Relaxed structures from a DFT study of Mo substituting for Ni at the Σ5 (310)[001] symmetric tilt grain boundary in CsCl-type NiAl

They can include metastable forms and reference structures, such as a clean host or a free molecule. Learned potentials proposed many of the starting structures, and made any amorphous part.

A bicrystal and its third vector (Al84MoNi83), relaxed in r2SCAN:
168
Lattice="8.5913 0 0 0 9.056 0 0 0 26.2137" pbc="T T T"
Ni 0.002 1.002 0
Ni 2.868 1.007 0
Ni 5.727 1.007 0
Al 1.433 5.391 0
Al 4.297 5.391 0
Al 7.162 5.391 0
Ni 0.002 7.19 1.181
Ni 2.866 7.189 1.182
Ni 5.729 7.189 1.182
Al 1.432 2.704 1.273
Al 4.297 2.707 1.272
Al 7.162 2.704 1.273
Al 1.434 9.049 1.853
Al 4.297 9.049 1.851
Al 7.161 9.049 1.853
Ni 0.001 4.566 2.004
Ni 2.864 4.566 2.003
Ni 5.731 4.567 2.004
Al 1.434 6.332 2.916
Al 4.297 6.331 2.918
Al 7.162 6.332 2.916
Ni 0.002 1.759 2.964
Ni 2.866 1.761 2.962
Ni 5.728 1.76 2.962
Ni 0.002 8.163 3.739
Ni 2.865 8.164 3.739
Ni 5.731 8.164 3.739
Al 1.433 3.616 3.848
Al 4.297 3.618 3.845
Al 7.162 3.616 3.848
Al 1.433 0.883 4.731
Al 4.297 0.884 4.732
Al 7.162 0.883 4.731
Ni 0.002 5.425 4.725
Ni 2.863 5.429 4.736
Ni 5.732 5.43 4.737
Al 1.43 7.253 5.597
Al 4.297 7.255 5.592
Al 7.165 7.253 5.597
Ni 0.002 2.69 5.672
Ni 2.865 2.695 5.665
Ni 5.73 2.695 5.665
Al 1.428 4.521 6.546
Al 4.297 4.515 6.544
Al 7.166 4.521 6.547
Ni 2.861 9.049 6.522
Ni 5.734 9.048 6.521
Ni 0.001 9.052 6.527
Ni 2.865 6.342 7.406
Ni 5.729 6.342 7.406
Ni 0.001 6.355 7.427
Al 1.438 1.788 7.473
Al 4.297 1.793 7.466
Al 7.156 1.788 7.473
Al 1.433 8.162 8.335
Al 4.297 8.164 8.312
Al 7.161 8.162 8.335
Ni 0.001 3.598 8.366
Ni 2.86 3.607 8.359
Ni 5.734 3.607 8.359
Al 1.427 5.42 9.246
Al 4.297 5.399 9.239
Al 7.167 5.42 9.246
Ni 0.001 0.909 9.3
Ni 2.889 0.901 9.312
Ni 5.705 0.901 9.312
Ni 2.895 7.248 10.069
Ni 5.699 7.248 10.069
Ni 0.001 7.295 10.143
Al 1.44 2.707 10.182
Al 4.297 2.728 10.187
Al 7.153 2.708 10.181
Ni 0.002 4.446 11.104
Ni 2.845 4.489 11.121
Ni 5.748 4.489 11.12
Al 7.088 9.05 11.101
Al 1.506 9.051 11.102
Al 4.297 9.04 11.188
Al 1.438 6.37 11.828
Al 4.297 6.355 11.827
Al 7.155 6.37 11.828
Ni 0 1.783 11.914
Ni 2.878 1.838 11.923
Ni 5.716 1.838 11.923
Al 1.416 3.613 13.108
Al 7.179 3.613 13.107
Al 4.297 3.653 13.108
Ni 2.94 8.116 13.107
Ni 5.655 8.116 13.108
Mo 0.002 8.29 13.107
Ni 0.003 1.783 14.302
Ni 2.879 1.837 14.294
Ni 5.717 1.838 14.294
Al 1.44 6.37 14.388
Al 4.298 6.354 14.39
Al 7.157 6.37 14.387
Al 4.298 9.039 15.028
Ni 0.002 4.445 15.111
Ni 2.847 4.489 15.095
Ni 5.749 4.488 15.095
Al 1.507 9.05 15.115
Al 7.09 9.051 15.114
Al 1.441 2.708 16.035
Al 4.298 2.728 16.029
Al 7.155 2.707 16.035
Ni 2.895 7.247 16.147
Ni 5.701 7.246 16.147
Ni 0.002 7.295 16.073
Ni 0.003 0.909 16.917
Ni 2.89 0.9 16.904
Ni 5.706 0.901 16.904
Al 1.428 5.42 16.969
Al 4.298 5.4 16.977
Al 7.168 5.42 16.969
Ni 0.002 3.599 17.851
Ni 2.862 3.608 17.857
Ni 5.735 3.608 17.858
Al 1.434 8.161 17.88
Al 4.298 8.164 17.903
Al 7.162 8.161 17.88
Al 1.439 1.788 18.742
Al 4.298 1.793 18.749
Al 7.157 1.788 18.742
Ni 2.866 6.342 18.81
Ni 5.73 6.342 18.809
Ni 0.002 6.355 18.788
Al 1.428 4.521 19.669
Al 4.298 4.516 19.672
Al 7.167 4.521 19.669
Ni 2.861 9.048 19.693
Ni 5.734 9.048 19.693
Ni 0.002 9.052 19.688
Ni 0.002 2.69 20.543
Ni 2.865 2.695 20.549
Ni 5.73 2.695 20.549
Al 1.43 7.253 20.618
Al 4.298 7.255 20.622
Al 7.165 7.252 20.618
Al 1.433 0.884 21.484
Al 4.298 0.884 21.483
Al 7.162 0.883 21.484
Ni 0.002 5.425 21.489
Ni 2.863 5.43 21.477
Ni 5.732 5.43 21.477
Al 1.434 3.616 22.366
Al 4.298 3.619 22.369
Al 7.161 3.616 22.366
Ni 0.002 8.164 22.474
Ni 2.864 8.165 22.475
Ni 5.73 8.165 22.475
Ni 0.002 1.76 23.249
Ni 2.867 1.762 23.251
Ni 5.728 1.762 23.251
Al 1.434 6.332 23.298
Al 4.298 6.331 23.296
Al 7.161 6.332 23.298
Ni 0.002 4.566 24.21
Ni 2.864 4.567 24.21
Ni 5.731 4.567 24.211
Al 1.434 9.049 24.361
Al 4.297 9.049 24.362
Al 7.161 9.049 24.361
Al 1.432 2.704 24.941
Al 4.297 2.707 24.942
Al 7.162 2.704 24.941
Ni 0.002 7.19 25.033
Ni 2.866 7.189 25.032
Ni 5.729 7.189 25.032

A bicrystal and its third vector (Al28MoNi27), relaxed in r2SCAN:
56
Lattice="2.8638 0 0 0 9.056 -0.0001 -0.0002 -0.0002 26.3512" pbc="T T T"
Ni 0.001 1.001 0
Al 1.433 5.397 0
Ni 0.001 7.196 1.183
Al 1.433 2.704 1.271
Al 1.433 9.053 1.859
Ni 0.001 4.573 2.001
Al 1.433 6.337 2.919
Ni 0.001 1.765 2.965
Al 1.433 3.624 3.839
Ni 0.001 8.164 3.753
Al 1.433 0.887 4.731
Ni 0.001 5.428 4.733
Ni 0.001 2.706 5.646
Al 1.433 7.248 5.609
Ni 0.001 9.05 6.52
Al 1.433 4.523 6.552
Al 1.433 1.812 7.447
Ni 0.001 6.338 7.434
Al 1.433 8.162 8.332
Ni 0.001 3.618 8.375
Ni 0.001 0.948 9.259
Al 1.433 5.414 9.276
Ni 0.001 7.26 10.128
Al 1.433 2.731 10.203
Al 1.433 0.029 11.02
Ni 0.001 4.46 11.185
Al 1.433 6.362 11.868
Ni 0.001 1.817 11.969
Al 1.433 3.613 13.176
Mo 0.001 8.36 13.177
Ni 0.001 1.815 14.382
Al 1.433 6.361 14.484
Ni 0.001 4.459 15.167
Al 1.433 0.028 15.333
Al 1.433 2.73 16.149
Ni 0.001 7.259 16.224
Ni 0.001 0.946 17.094
Al 1.433 5.412 17.077
Ni 0.001 3.616 17.977
Al 1.433 8.161 18.021
Al 1.433 1.811 18.906
Ni 0.001 6.337 18.919
Al 1.433 4.522 19.8
Ni 0.001 9.049 19.832
Ni 0.001 2.705 20.706
Al 1.433 7.247 20.744
Al 1.433 0.886 21.622
Ni 0.001 5.427 21.619
Al 1.433 3.623 22.513
Ni 0.001 8.163 22.599
Ni 0.001 1.764 23.388
Al 1.433 6.336 23.434
Ni 0.001 4.572 24.352
Al 1.433 9.052 24.493
Al 1.433 2.704 25.081
Ni 0.001 7.195 25.169
